Relaxed point defects in Zr5Lu2O13 (I-4m2)

Each is one defect in a periodic cell, named by the atoms that it adds and removes. Nearby atoms may have rearranged, and its site needn't be the most stable one. Unless it was free, the lattice is the bulk crystal's, which may come from another functional.

F in place of one O atom (FLu18O116Zr45, atomic moments summing to 0.4 μB), relaxed in HSE06:
180
Lattice="10.8562 0 0 0 10.8562 0 5.4281 5.4281 18.1727" pbc="T T T"
O 7.272 1.809 1.04
O 10.873 1.81 1.035
O 3.632 5.438 1.035
O 7.236 5.432 1.032
O 10.855 5.424 1.043
O 3.628 9.038 1.036
O 7.24 9.043 1.032
O 10.856 9.051 1.044
O 3.579 1.809 1.053
O 1.829 3.634 1.536
O 5.425 3.61 1.531
O 9.034 3.623 1.541
O 9.053 7.237 1.518
O 1.827 10.842 1.535
O 5.425 10.864 1.534
O 9.036 10.852 1.541
O 1.8 7.237 1.553
O 5.437 7.24 1.552
Zr 1.932 1.809 2.508
Zr 8.907 1.809 2.517
Zr 5.426 1.81 2.564
Zr 1.796 5.434 2.581
Zr 5.42 5.424 2.584
Zr 9.047 5.441 2.565
Zr 1.795 9.041 2.579
Zr 9.047 9.032 2.562
Zr 5.42 9.051 2.587
F 10.844 1.818 3.511
O 3.653 1.813 3.611
O 7.196 1.815 3.608
O 3.595 5.404 3.61
O 7.252 5.414 3.612
O 10.848 5.413 3.645
O 3.593 9.078 3.61
O 7.254 9.065 3.612
O 10.847 9.068 3.646
O 9.048 7.238 4.049
O 1.77 3.541 4.112
O 9.067 3.547 4.13
O 5.429 3.644 4.112
O 1.8 7.239 4.124
O 5.415 7.24 4.115
O 5.429 10.837 4.116
O 1.768 10.944 4.109
O 9.067 10.94 4.129
Zr 3.609 3.62 5.147
Zr 10.829 7.238 5.146
Zr 3.605 10.858 5.148
Zr 7.24 3.636 5.171
Zr 10.842 3.71 5.234
Zr 3.61 7.238 5.184
Zr 7.248 7.238 5.152
Zr 7.241 10.841 5.174
Zr 10.841 10.766 5.233
O 10.838 12.665 6.106
O 3.618 5.411 6.182
O 7.228 5.434 6.195
O 10.865 5.479 6.235
O 7.226 9.042 6.194
O 10.865 8.999 6.236
O 3.62 9.066 6.181
O 3.596 12.668 6.186
O 7.273 12.668 6.186
O 9.021 7.239 6.549
O 5.432 3.605 6.653
O 12.633 3.634 6.677
O 9.078 3.672 6.734
O 5.41 7.238 6.687
O 12.72 7.238 6.702
O 9.076 10.803 6.731
O 12.638 10.842 6.67
O 5.433 10.874 6.659
Lu 5.423 5.415 7.635
Lu 5.423 9.061 7.636
Lu 5.434 12.668 7.641
Lu 9.054 12.666 7.621
Lu 12.651 12.666 7.617
Lu 12.683 5.432 7.673
Lu 9.032 5.524 7.713
Lu 9.032 8.953 7.713
Lu 12.684 9.045 7.671
O 3.627 5.417 9.082
O 7.156 5.353 9.083
O 10.927 5.363 9.09
O 3.626 9.059 9.082
O 7.157 9.126 9.083
O 10.929 9.119 9.09
O 3.61 12.667 9.071
O 7.234 12.668 9.075
O 10.865 12.667 9.063
Lu 3.619 3.622 10.531
Lu 7.23 3.612 10.533
Lu 10.86 3.615 10.526
Lu 3.622 7.238 10.531
Lu 7.316 7.24 10.496
Lu 10.771 7.239 10.497
Lu 3.617 10.855 10.531
Lu 7.23 10.866 10.532
Lu 10.862 10.864 10.529
O 12.635 7.236 11.442
O 5.42 3.616 11.507
O 9.047 3.601 11.483
O 12.67 3.626 11.496
O 5.46 7.24 11.452
O 5.419 10.858 11.502
O 9.047 10.876 11.484
O 12.671 10.853 11.503
O 9.043 7.24 11.635
O 3.621 5.444 11.969
O 7.248 5.419 11.969
O 10.842 5.421 11.971
O 3.618 9.032 11.97
O 7.249 9.06 11.971
O 10.843 9.057 11.971
O 3.616 12.667 11.971
O 7.228 12.666 11.986
O 10.867 12.668 11.979
Zr 5.439 5.436 12.991
Zr 9.046 5.446 13.025
Zr 12.653 5.436 12.985
Zr 5.438 9.041 12.988
Zr 9.046 9.033 13.025
Zr 12.653 9.043 12.989
Zr 5.422 12.668 13.014
Zr 9.048 12.668 12.996
Zr 12.667 12.667 13.013
O 5.434 7.24 14.038
O 12.663 7.238 14.034
O 9.049 7.239 14.126
O 5.428 10.85 14.056
O 9.053 10.866 14.057
O 12.664 10.853 14.055
O 5.429 14.484 14.058
O 9.051 14.47 14.056
O 12.665 14.483 14.051
O 7.242 5.431 14.557
O 10.858 5.433 14.555
O 14.477 5.433 14.555
O 7.244 9.047 14.558
O 10.859 9.045 14.555
O 14.474 9.045 14.555
O 7.231 12.668 14.562
O 10.868 12.668 14.557
O 14.477 12.668 14.553
Zr 7.252 7.239 15.593
Zr 10.852 7.239 15.592
Zr 14.478 7.239 15.571
Zr 7.239 10.86 15.579
Zr 10.859 10.857 15.573
Zr 14.483 10.853 15.577
Zr 7.239 14.476 15.581
Zr 10.859 14.479 15.572
Zr 14.483 14.483 15.577
O 5.426 7.235 16.623
O 12.673 7.239 16.626
O 9.049 10.839 16.631
O 12.668 10.847 16.629
O 5.434 10.872 16.63
O 5.433 14.466 16.632
O 9.051 14.494 16.632
O 12.666 14.486 16.628
O 9.053 7.238 16.665
O 7.237 5.429 17.136
O 10.861 5.431 17.135
O 14.482 5.418 17.138
O 7.235 9.044 17.137
O 10.86 9.046 17.133
O 14.485 9.057 17.137
O 7.251 12.67 17.145
O 10.856 12.665 17.134
O 14.472 12.668 17.131
Zr 12.672 9.071 18.144
Zr 12.671 16.26 18.144
Zr 5.432 5.436 18.165
Zr 5.432 9.039 18.167
Zr 9.049 9.07 18.153
Zr 5.428 12.666 18.154
Zr 9.058 12.666 18.169
Zr 12.664 12.666 18.16
Zr 9.048 16.261 18.153
